Relaxed structures from a DFT study of an adlayer of iPr-dad on Si-terminated NiSi2(111)

They can include metastable forms and reference structures, such as a clean host or a free molecule. Learned potentials proposed many of the starting structures, and made any amorphous part.

A slab (C16H32N4Ni48Si96), relaxed in rev-vdW-DF2 with the first 72 atoms held:
196
Lattice="13.3188 0 0 -6.6594 11.5344 0 0 0 32.5" pbc="T T F"
Si 2.22 0 6
Si 8.879 0 6
Si -1.11 1.922 6
Si 5.549 1.922 6
Si 2.22 3.845 6
Si 8.879 3.845 6
Si -1.11 5.767 6
Si 5.55 5.767 6
Si -4.44 7.69 6
Si 2.22 7.69 6
Si -1.11 9.612 6
Si 5.55 9.612 6
Ni 4.44 0 6.785
Ni 11.099 0 6.785
Ni 1.11 1.922 6.785
Ni 7.769 1.922 6.785
Ni -2.22 3.845 6.785
Ni 4.44 3.845 6.785
Ni 1.11 5.767 6.785
Ni 7.769 5.767 6.785
Ni -2.22 7.69 6.785
Ni 4.44 7.69 6.785
Ni -5.549 9.612 6.785
Ni 1.11 9.612 6.785
Si 0 0 7.57
Si 6.659 0 7.57
Si 3.33 1.922 7.57
Si 9.989 1.922 7.57
Si 0 3.845 7.57
Si 6.659 3.845 7.57
Si -3.33 5.767 7.57
Si 3.33 5.767 7.57
Si 0 7.69 7.57
Si 6.659 7.69 7.57
Si -3.33 9.612 7.57
Si 3.33 9.612 7.57
Si 4.44 0 9.139
Si 11.099 0 9.139
Si 1.11 1.922 9.139
Si 7.769 1.922 9.139
Si -2.22 3.845 9.139
Si 4.44 3.845 9.139
Si 1.11 5.767 9.139
Si 7.769 5.767 9.139
Si -2.22 7.69 9.139
Si 4.44 7.69 9.139
Si -5.549 9.612 9.139
Si 1.11 9.612 9.139
Ni 0 0 9.924
Ni 6.659 0 9.924
Ni 3.33 1.922 9.924
Ni 9.989 1.922 9.924
Ni 0 3.845 9.924
Ni 6.659 3.845 9.924
Ni -3.33 5.767 9.924
Ni 3.33 5.767 9.924
Ni 0 7.69 9.924
Ni 6.659 7.69 9.924
Ni -3.33 9.612 9.924
Ni 3.33 9.612 9.924
Si 2.22 0 10.709
Si 8.879 0 10.709
Si -1.11 1.922 10.709
Si 5.549 1.922 10.709
Si 2.22 3.845 10.709
Si 8.879 3.845 10.709
Si -1.11 5.767 10.709
Si 5.55 5.767 10.709
Si -4.44 7.69 10.709
Si 2.22 7.69 10.709
Si -1.11 9.612 10.709
Si 5.55 9.612 10.709
Si 0.008 0.024 12.282
Si 6.668 0.024 12.282
Si 3.336 1.937 12.281
Si 9.995 1.937 12.281
Si 0.009 3.85 12.282
Si 6.668 3.85 12.282
Si -3.33 5.774 12.284
Si 3.33 5.774 12.284
Si 0 7.704 12.283
Si 6.659 7.704 12.283
Si -3.33 9.633 12.284
Si 3.329 9.633 12.284
Ni -1.107 5.766 13.042
Ni 5.553 5.766 13.042
Ni -4.441 7.702 13.045
Ni 2.218 7.702 13.045
Ni -1.107 9.641 13.039
Ni 5.553 9.641 13.039
Ni 2.226 0.02 13.066
Ni 8.885 0.02 13.066
Ni -1.114 1.936 13.076
Ni 5.545 1.936 13.076
Ni 2.227 3.849 13.068
Ni 8.886 3.849 13.068
Si 1.111 5.769 13.846
Si 7.771 5.769 13.846
Si -2.214 7.7 13.798
Si 4.445 7.7 13.798
Si -5.549 9.626 13.845
Si 1.11 9.626 13.845
Si 4.437 0.004 13.876
Si 11.097 0.004 13.876
Si 1.108 1.931 13.876
Si 7.768 1.931 13.876
Si -2.222 3.86 13.879
Si 4.438 3.86 13.879
Si -1.09 5.771 15.445
Si 5.569 5.771 15.445
Si -1.09 9.635 15.442
Si 5.569 9.635 15.442
Si 2.221 0.023 15.478
Si 8.881 0.023 15.478
Si 5.535 1.937 15.468
Si 12.194 1.937 15.468
Si 2.222 3.854 15.48
Si 8.881 3.854 15.48
Si -4.426 7.705 15.452
Si 2.233 7.705 15.453
Ni -2.172 7.703 16.049
Ni 4.488 7.703 16.049
Ni 1.13 5.78 16.133
Ni 7.79 5.78 16.133
Ni -5.529 9.631 16.133
Ni 1.13 9.631 16.133
Ni 1.092 1.938 16.182
Ni 7.752 1.937 16.182
Ni -2.23 3.875 16.18
Ni 4.429 3.875 16.18
Ni -2.232 11.531 16.175
Ni 4.428 11.531 16.175
Si 3.334 1.936 16.928
Si 9.993 1.936 16.928
Si -0.004 3.885 16.91
Si 6.655 3.885 16.91
Si 0.001 7.702 16.906
Si 6.661 7.702 16.907
Si -0.006 11.521 16.907
Si 6.653 11.521 16.907
Si -3.31 5.91 16.983
Si 3.35 5.91 16.983
Si -3.31 9.5 16.983
Si 3.349 9.5 16.982
H 2.258 4.316 18.737
H 8.917 4.316 18.737
N -3.351 6.107 18.729
N 3.309 6.107 18.729
N -3.348 9.302 18.728
N 3.311 9.302 18.728
H -4.387 11.101 18.734
H 2.273 11.101 18.733
C 2.69 4.992 19.499
C 9.349 4.993 19.5
C -2.609 7.025 19.482
C 4.05 7.025 19.482
C -2.609 8.384 19.483
C 4.05 8.384 19.483
C -3.959 10.423 19.497
C 2.701 10.424 19.497
H 4.565 0.004 19.662
H 11.226 0.004 19.661
H -2.113 3.865 19.67
H 4.547 3.866 19.67
H 0.806 6.047 19.733
H 7.465 6.048 19.733
H 0.812 9.381 19.737
H 7.471 9.38 19.736
H -1.939 6.578 20.229
H 4.719 6.579 20.229
H -1.939 8.829 20.23
H 4.719 8.829 20.23
C 3.704 4.178 20.305
C 10.363 4.178 20.305
C -2.938 11.233 20.299
C 3.723 11.234 20.299
C 1.542 5.521 20.36
C 8.201 5.522 20.36
C -5.109 9.905 20.361
C 1.552 9.906 20.361
H 3.24 0.608 20.689
H 9.901 0.609 20.688
H 3.216 3.272 20.696
H 9.874 3.273 20.697
H 1.036 4.692 20.878
H 7.694 4.693 20.878
H -5.611 10.739 20.875
H 1.05 10.741 20.875
H 1.919 6.226 21.117
H 8.578 6.227 21.117
H -4.735 9.201 21.122
H 1.925 9.203 21.122
H -2.565 4.74 21.167
H 4.095 4.739 21.167
H -2.549 10.671 21.162
H 4.111 10.672 21.161

A slab (C16H32N4Ni48Si96), relaxed in rev-vdW-DF2 with the first 72 atoms held:
196
Lattice="13.3188 0 0 -6.6594 11.5344 0 0 0 32.5" pbc="T T F"
Si 2.22 0 6
Si 8.879 0 6
Si -1.11 1.922 6
Si 5.549 1.922 6
Si 2.22 3.845 6
Si 8.879 3.845 6
Si -1.11 5.767 6
Si 5.55 5.767 6
Si -4.44 7.69 6
Si 2.22 7.69 6
Si -1.11 9.612 6
Si 5.55 9.612 6
Ni 4.44 0 6.785
Ni 11.099 0 6.785
Ni 1.11 1.922 6.785
Ni 7.769 1.922 6.785
Ni -2.22 3.845 6.785
Ni 4.44 3.845 6.785
Ni 1.11 5.767 6.785
Ni 7.769 5.767 6.785
Ni -2.22 7.69 6.785
Ni 4.44 7.69 6.785
Ni -5.549 9.612 6.785
Ni 1.11 9.612 6.785
Si 0 0 7.57
Si 6.659 0 7.57
Si 3.33 1.922 7.57
Si 9.989 1.922 7.57
Si 0 3.845 7.57
Si 6.659 3.845 7.57
Si -3.33 5.767 7.57
Si 3.33 5.767 7.57
Si 0 7.69 7.57
Si 6.659 7.69 7.57
Si -3.33 9.612 7.57
Si 3.33 9.612 7.57
Si 4.44 0 9.139
Si 11.099 0 9.139
Si 1.11 1.922 9.139
Si 7.769 1.922 9.139
Si -2.22 3.845 9.139
Si 4.44 3.845 9.139
Si 1.11 5.767 9.139
Si 7.769 5.767 9.139
Si -2.22 7.69 9.139
Si 4.44 7.69 9.139
Si -5.549 9.612 9.139
Si 1.11 9.612 9.139
Ni 0 0 9.924
Ni 6.659 0 9.924
Ni 3.33 1.922 9.924
Ni 9.989 1.922 9.924
Ni 0 3.845 9.924
Ni 6.659 3.845 9.924
Ni -3.33 5.767 9.924
Ni 3.33 5.767 9.924
Ni 0 7.69 9.924
Ni 6.659 7.69 9.924
Ni -3.33 9.612 9.924
Ni 3.33 9.612 9.924
Si 2.22 0 10.709
Si 8.879 0 10.709
Si -1.11 1.922 10.709
Si 5.549 1.922 10.709
Si 2.22 3.845 10.709
Si 8.879 3.845 10.709
Si -1.11 5.767 10.709
Si 5.55 5.767 10.709
Si -4.44 7.69 10.709
Si 2.22 7.69 10.709
Si -1.11 9.612 10.709
Si 5.55 9.612 10.709
Si 0.008 0.024 12.282
Si 6.668 0.024 12.282
Si 3.335 1.936 12.281
Si 9.995 1.936 12.281
Si 0.009 3.85 12.282
Si 6.668 3.849 12.282
Si -3.33 5.773 12.284
Si 3.329 5.773 12.284
Si 0 7.704 12.283
Si 6.659 7.704 12.282
Si -3.33 9.633 12.284
Si 3.329 9.633 12.284
Ni -1.107 5.766 13.042
Ni 5.553 5.765 13.041
Ni -4.441 7.701 13.045
Ni 2.218 7.701 13.045
Ni -1.107 9.64 13.039
Ni 5.553 9.64 13.039
Ni 2.226 0.02 13.066
Ni 8.885 0.02 13.066
Ni -1.114 1.936 13.076
Ni 5.545 1.935 13.076
Ni 2.227 3.848 13.068
Ni 8.886 3.848 13.068
Si 1.111 5.769 13.846
Si 7.771 5.769 13.845
Si -2.215 7.699 13.798
Si 4.445 7.699 13.798
Si -5.55 9.626 13.845
Si 1.11 9.626 13.845
Si 4.437 0.003 13.876
Si 11.096 0.003 13.876
Si 1.108 1.93 13.876
Si 7.767 1.93 13.876
Si -2.222 3.859 13.879
Si 4.438 3.859 13.879
Si -1.091 5.77 15.445
Si 5.568 5.77 15.445
Si -1.091 9.634 15.442
Si 5.568 9.634 15.442
Si 2.22 0.022 15.478
Si 8.88 0.022 15.478
Si 5.534 1.935 15.468
Si 12.193 1.935 15.468
Si 2.221 3.853 15.48
Si 8.881 3.853 15.48
Si -4.427 7.704 15.452
Si 2.232 7.704 15.452
Ni -2.173 7.702 16.049
Ni 4.487 7.702 16.048
Ni 1.129 5.779 16.133
Ni 7.788 5.778 16.132
Ni -5.53 9.63 16.133
Ni 1.13 9.63 16.133
Ni 1.091 1.936 16.182
Ni 7.751 1.936 16.182
Ni -2.231 3.873 16.18
Ni 4.428 3.873 16.18
Ni -2.233 11.53 16.175
Ni 4.427 11.53 16.175
Si 3.333 1.935 16.929
Si 9.992 1.935 16.929
Si -0.005 3.884 16.91
Si 6.654 3.883 16.909
Si 0 7.701 16.907
Si 6.66 7.701 16.906
Si -0.007 11.521 16.907
Si 6.652 11.521 16.907
Si -3.311 5.909 16.983
Si 3.349 5.909 16.983
Si -3.311 9.498 16.983
Si 3.348 9.498 16.983
H 2.26 4.313 18.736
H 8.916 4.315 18.736
N -3.353 6.106 18.729
N 3.308 6.105 18.729
N -3.348 9.298 18.729
N 3.312 9.298 18.728
H -4.391 11.094 18.738
H 2.268 11.093 18.737
C 2.69 4.99 19.499
C 9.348 4.991 19.499
C -2.609 7.022 19.482
C 4.052 7.021 19.482
C -2.607 8.38 19.482
C 4.053 8.38 19.482
C -3.959 10.417 19.5
C 2.699 10.416 19.499
H -2.113 3.864 19.668
H 4.548 3.865 19.672
H 0.806 6.047 19.731
H 7.465 6.049 19.736
H 0.811 9.368 19.738
H 7.472 9.37 19.742
H -2.094 11.532 19.662
H 4.563 11.532 19.665
H -1.938 6.574 20.228
H 4.722 6.574 20.228
H -1.935 8.826 20.228
H 4.724 8.826 20.228
C 3.704 4.177 20.306
C 10.363 4.176 20.304
C -2.938 11.228 20.3
C 3.719 11.226 20.302
C 1.541 5.518 20.358
C 8.2 5.518 20.361
C -5.106 9.894 20.365
C 1.552 9.892 20.363
H 3.24 0.604 20.689
H 9.896 0.601 20.691
H 3.216 3.271 20.697
H 9.875 3.27 20.695
H 1.031 4.688 20.872
H 7.691 4.688 20.874
H -5.607 10.727 20.883
H 1.049 10.723 20.882
H 1.917 6.22 21.119
H 8.578 6.218 21.123
H -4.728 9.19 21.123
H 1.929 9.186 21.12
H -2.565 4.737 21.166
H 4.093 4.739 21.168
H -2.549 10.667 21.164
H 4.107 10.665 21.165

A slab (C16H32N4Ni48Si96), relaxed in rev-vdW-DF2 with the first 72 atoms held:
196
Lattice="13.3188 0 0 -6.6594 11.5344 0 0 0 32.5" pbc="T T F"
Si 2.22 0 6
Si 8.879 0 6
Si -1.11 1.922 6
Si 5.549 1.922 6
Si 2.22 3.845 6
Si 8.879 3.845 6
Si -1.11 5.767 6
Si 5.55 5.767 6
Si -4.44 7.69 6
Si 2.22 7.69 6
Si -1.11 9.612 6
Si 5.55 9.612 6
Ni 4.44 0 6.785
Ni 11.099 0 6.785
Ni 1.11 1.922 6.785
Ni 7.769 1.922 6.785
Ni -2.22 3.845 6.785
Ni 4.44 3.845 6.785
Ni 1.11 5.767 6.785
Ni 7.769 5.767 6.785
Ni -2.22 7.69 6.785
Ni 4.44 7.69 6.785
Ni -5.549 9.612 6.785
Ni 1.11 9.612 6.785
Si 0 0 7.57
Si 6.659 0 7.57
Si 3.33 1.922 7.57
Si 9.989 1.922 7.57
Si 0 3.845 7.57
Si 6.659 3.845 7.57
Si -3.33 5.767 7.57
Si 3.33 5.767 7.57
Si 0 7.69 7.57
Si 6.659 7.69 7.57
Si -3.33 9.612 7.57
Si 3.33 9.612 7.57
Si 4.44 0 9.139
Si 11.099 0 9.139
Si 1.11 1.922 9.139
Si 7.769 1.922 9.139
Si -2.22 3.845 9.139
Si 4.44 3.845 9.139
Si 1.11 5.767 9.139
Si 7.769 5.767 9.139
Si -2.22 7.69 9.139
Si 4.44 7.69 9.139
Si -5.549 9.612 9.139
Si 1.11 9.612 9.139
Ni 0 0 9.924
Ni 6.659 0 9.924
Ni 3.33 1.922 9.924
Ni 9.989 1.922 9.924
Ni 0 3.845 9.924
Ni 6.659 3.845 9.924
Ni -3.33 5.767 9.924
Ni 3.33 5.767 9.924
Ni 0 7.69 9.924
Ni 6.659 7.69 9.924
Ni -3.33 9.612 9.924
Ni 3.33 9.612 9.924
Si 2.22 0 10.709
Si 8.879 0 10.709
Si -1.11 1.922 10.709
Si 5.549 1.922 10.709
Si 2.22 3.845 10.709
Si 8.879 3.845 10.709
Si -1.11 5.767 10.709
Si 5.55 5.767 10.709
Si -4.44 7.69 10.709
Si 2.22 7.69 10.709
Si -1.11 9.612 10.709
Si 5.55 9.612 10.709
Si 0.004 0.008 12.287
Si 6.657 0.008 12.282
Si 3.332 1.936 12.284
Si 9.995 1.936 12.288
Si 0.003 3.864 12.288
Si 6.657 3.864 12.281
Si -3.32 5.794 12.281
Si 3.337 5.787 12.283
Si 0.008 7.704 12.278
Si 6.667 7.702 12.278
Si -3.322 9.62 12.284
Si 3.339 9.613 12.28
Ni 2.225 3.869 13.05
Ni 8.881 3.876 13.026
Ni 2.22 11.53 13.029
Ni 2.225 0.002 13.052
Ni -1.102 1.934 13.064
Ni 5.548 1.934 13.05
Ni -1.1 5.788 13.06
Ni 5.557 5.787 13.062
Ni -4.444 7.705 13.078
Ni 2.216 7.7 13.078
Ni -1.101 9.615 13.063
Ni 5.559 9.614 13.061
Si 4.446 0 13.85
Si 11.095 0 13.834
Si 1.119 1.932 13.818
Si 7.778 1.932 13.792
Si -2.224 3.86 13.833
Si 4.444 3.859 13.85
Si 1.108 5.769 13.881
Si 7.768 5.77 13.871
Si -2.219 7.698 13.872
Si 4.44 7.696 13.871
Si -5.551 9.627 13.884
Si 1.109 9.626 13.874
Si 8.884 0.005 15.43
Si 8.884 3.862 15.427
Si 2.248 0.005 15.459
Si -1.093 1.936 15.493
Si 5.552 1.937 15.459
Si 2.247 3.862 15.457
Si -1.114 5.787 15.469
Si 5.55 5.79 15.47
Si 2.205 7.693 15.469
Si 8.865 7.71 15.469
Si -1.109 9.618 15.472
Si 5.547 9.62 15.47
Ni 7.806 1.934 16.039
Ni 4.467 0.005 16.139
Ni 11.095 0.01 16.108
Ni 1.157 1.933 16.07
Ni -2.223 3.862 16.107
Ni 4.467 3.868 16.14
Ni 1.098 5.755 16.192
Ni 7.756 5.766 16.168
Ni -2.237 7.701 16.178
Ni 4.422 7.705 16.177
Ni -5.56 9.646 16.196
Ni 1.098 9.634 16.172
Si 3.347 1.933 16.927
Si 9.988 1.933 16.921
Si 9.979 5.749 16.896
Si 3.333 5.757 16.914
Si -0.001 7.706 16.917
Si 6.659 7.697 16.918
Si -3.325 9.646 16.918
Si 3.321 9.653 16.898
Si 0 0.079 16.971
Si 6.689 0.139 16.982
Si 6.689 3.731 16.982
Si 0 3.792 16.97
N -0.12 0.335 18.715
N 6.692 0.332 18.728
N -0.113 3.522 18.713
N 6.694 3.536 18.729
H 5.671 5.343 18.753
H -0.999 10.065 18.754
H 1.073 5.185 19.04
H -5.613 10.191 19.036
H -1.283 5.965 19.239
H 5.341 9.436 19.229
C 12.306 1.251 19.28
C -1.011 2.61 19.278
C 7.442 1.254 19.468
C 7.442 2.613 19.468
C 6.115 4.666 19.508
C -0.551 10.74 19.509
C 0.362 4.588 19.639
H 7.993 5.766 19.621
H 1.321 9.63 19.622
C 7 10.793 19.637
H 4.23 0.248 19.797
H 4.232 3.634 19.795
H 11.492 0.811 19.875
H 11.494 3.055 19.87
C -0.754 5.529 20.101
C 5.875 9.861 20.092
H 8.126 0.81 20.203
H 8.126 3.057 20.204
C 7.162 5.472 20.28
C 0.491 9.929 20.281
H 1.909 3.293 20.446
C 4.986 4.157 20.402
C -1.678 11.255 20.403
H 1.904 0.529 20.452
H -1.49 5.02 20.741
H -0.321 6.354 20.688
H 6.697 6.389 20.673
H 0.022 9.016 20.676
H 6.298 9.028 20.675
H 5.143 10.375 20.736
C 1.12 3.966 20.811
C -5.555 11.4 20.813
H 4.498 4.994 20.925
H -2.17 10.421 20.926
H 7.565 4.914 21.138
H 0.899 10.487 21.138
H 5.373 0.423 21.156
H 5.373 3.453 21.155
H 1.585 4.754 21.423
H -5.102 10.605 21.424
H 0.435 0.455 21.458
H 0.444 3.384 21.457

A slab (C16H32N4Ni48Si96), relaxed in rev-vdW-DF2 with the first 72 atoms held:
196
Lattice="13.3188 0 0 -6.6594 11.5344 0 0 0 32.5" pbc="T T F"
Si 2.22 0 6
Si 8.879 0 6
Si -1.11 1.922 6
Si 5.549 1.922 6
Si 2.22 3.845 6
Si 8.879 3.845 6
Si -1.11 5.767 6
Si 5.55 5.767 6
Si -4.44 7.69 6
Si 2.22 7.69 6
Si -1.11 9.612 6
Si 5.55 9.612 6
Ni 4.44 0 6.785
Ni 11.099 0 6.785
Ni 1.11 1.922 6.785
Ni 7.769 1.922 6.785
Ni -2.22 3.845 6.785
Ni 4.44 3.845 6.785
Ni 1.11 5.767 6.785
Ni 7.769 5.767 6.785
Ni -2.22 7.69 6.785
Ni 4.44 7.69 6.785
Ni -5.549 9.612 6.785
Ni 1.11 9.612 6.785
Si 0 0 7.57
Si 6.659 0 7.57
Si 3.33 1.922 7.57
Si 9.989 1.922 7.57
Si 0 3.845 7.57
Si 6.659 3.845 7.57
Si -3.33 5.767 7.57
Si 3.33 5.767 7.57
Si 0 7.69 7.57
Si 6.659 7.69 7.57
Si -3.33 9.612 7.57
Si 3.33 9.612 7.57
Si 4.44 0 9.139
Si 11.099 0 9.139
Si 1.11 1.922 9.139
Si 7.769 1.922 9.139
Si -2.22 3.845 9.139
Si 4.44 3.845 9.139
Si 1.11 5.767 9.139
Si 7.769 5.767 9.139
Si -2.22 7.69 9.139
Si 4.44 7.69 9.139
Si -5.549 9.612 9.139
Si 1.11 9.612 9.139
Ni 0 0 9.924
Ni 6.659 0 9.924
Ni 3.33 1.922 9.924
Ni 9.989 1.922 9.924
Ni 0 3.845 9.924
Ni 6.659 3.845 9.924
Ni -3.33 5.767 9.924
Ni 3.33 5.767 9.924
Ni 0 7.69 9.924
Ni 6.659 7.69 9.924
Ni -3.33 9.612 9.924
Ni 3.33 9.612 9.924
Si 2.22 0 10.709
Si 8.879 0 10.709
Si -1.11 1.922 10.709
Si 5.549 1.922 10.709
Si 2.22 3.845 10.709
Si 8.879 3.845 10.709
Si -1.11 5.767 10.709
Si 5.55 5.767 10.709
Si -4.44 7.69 10.709
Si 2.22 7.69 10.709
Si -1.11 9.612 10.709
Si 5.55 9.612 10.709
Si 0.012 0.008 12.281
Si 6.665 0.008 12.283
Si 3.33 1.93 12.285
Si 9.993 1.929 12.285
Si 0.003 3.859 12.282
Si 6.657 3.856 12.285
Si -3.331 5.787 12.283
Si 3.327 5.784 12.286
Si 0.007 7.715 12.282
Si 6.665 7.709 12.281
Si -3.325 9.628 12.281
Si 3.333 9.626 12.279
Ni -1.098 1.922 13.047
Ni 5.55 1.922 13.048
Ni 2.217 3.854 13.049
Ni 8.878 3.855 13.043
Ni -1.108 5.796 13.034
Ni 5.549 5.789 13.042
Ni 2.228 0.006 13.07
Ni 8.885 0.006 13.065
Ni -4.436 7.709 13.063
Ni 2.224 7.709 13.064
Ni -1.117 9.629 13.077
Ni 5.545 9.626 13.066
Si 7.767 1.925 13.85
Si -2.212 3.856 13.793
Si 4.44 3.85 13.816
Si 1.11 5.776 13.842
Si 7.768 5.778 13.842
Si 4.436 0.018 13.896
Si 11.098 0.016 13.87
Si 1.121 1.925 13.875
Si -2.224 7.693 13.869
Si 4.437 7.693 13.864
Si -5.551 9.623 13.868
Si 1.106 9.621 13.871
Si -1.076 1.934 15.448
Si 8.896 3.858 15.448
Si -1.092 5.791 15.435
Si 5.561 5.784 15.447
Si 2.228 0.015 15.486
Si 8.878 0.01 15.474
Si 5.553 1.927 15.464
Si 2.235 3.85 15.47
Si -4.444 7.708 15.47
Si 2.217 7.713 15.473
Si -1.13 9.631 15.469
Si 5.531 9.625 15.451
Ni -2.167 3.86 16.043
Ni 7.787 1.936 16.139
Ni 4.475 3.854 16.071
Ni 1.123 5.786 16.127
Ni 7.787 5.782 16.129
Ni 4.425 0.032 16.207
Ni 11.085 0.034 16.168
Ni 1.149 1.935 16.182
Ni -2.236 7.685 16.166
Ni 4.429 7.695 16.157
Ni 1.089 9.627 16.177
Ni 7.748 9.627 16.169
Si 6.663 0.04 16.906
Si 13.299 0.028 16.873
Si 0.003 3.86 16.916
Si 6.665 3.858 16.902
Si -0.012 7.677 16.9
Si 6.65 7.678 16.903
Si -3.333 9.613 16.916
Si 3.332 9.628 16.919
Si 10.015 2.067 16.977
Si 3.335 5.681 16.958
Si 10.009 5.656 16.973
Si 3.366 2.068 17.125
N 10.008 2.264 18.724
N 3.326 5.522 18.706
N 9.978 5.46 18.72
H 8.923 7.249 18.727
H 2.177 7.253 18.738
H 8.969 0.465 18.756
H -4.666 11.467 18.795
N 3.513 2.351 18.879
H -2.168 11.223 19.309
C 4.326 3.358 19.434
C 4.221 4.709 19.409
C 9.422 1.141 19.507
H 1.077 1.288 19.514
C 10.748 3.192 19.467
C -2.587 4.55 19.47
C 2.655 6.595 19.488
C 9.363 6.578 19.489
H 11.288 0.021 19.617
H -2.097 7.705 19.641
C 1.911 0.59 19.675
H 0.833 5.439 19.73
H 7.489 5.515 19.74
H 4.449 7.823 19.661
H 7.547 2.188 19.801
C 3.211 1.33 19.941
H 4.951 5.235 20.038
H 5.13 2.987 20.085
C 4.369 0.357 20.174
H 11.43 2.753 20.207
H -1.915 5.003 20.211
C 10.464 0.329 20.279
H 5.322 0.882 20.334
C -2.938 7.401 20.283
C 3.628 7.457 20.296
C 8.301 1.661 20.405
C 1.552 5.99 20.356
C 8.224 6.05 20.36
H -4.986 11.48 20.537
H -3.424 8.312 20.665
H 3.092 8.329 20.699
H 3.334 10.954 20.683
H 7.813 0.829 20.936
H 3.064 1.924 20.861
H 1.011 6.779 20.902
H 7.714 6.881 20.874
H 10.879 0.89 21.129
H 1.981 5.29 21.09
H 8.608 5.354 21.122
H -2.545 6.849 21.15
H 4.053 6.908 21.149
H -2.49 11.275 21.064
H 8.698 2.365 21.153
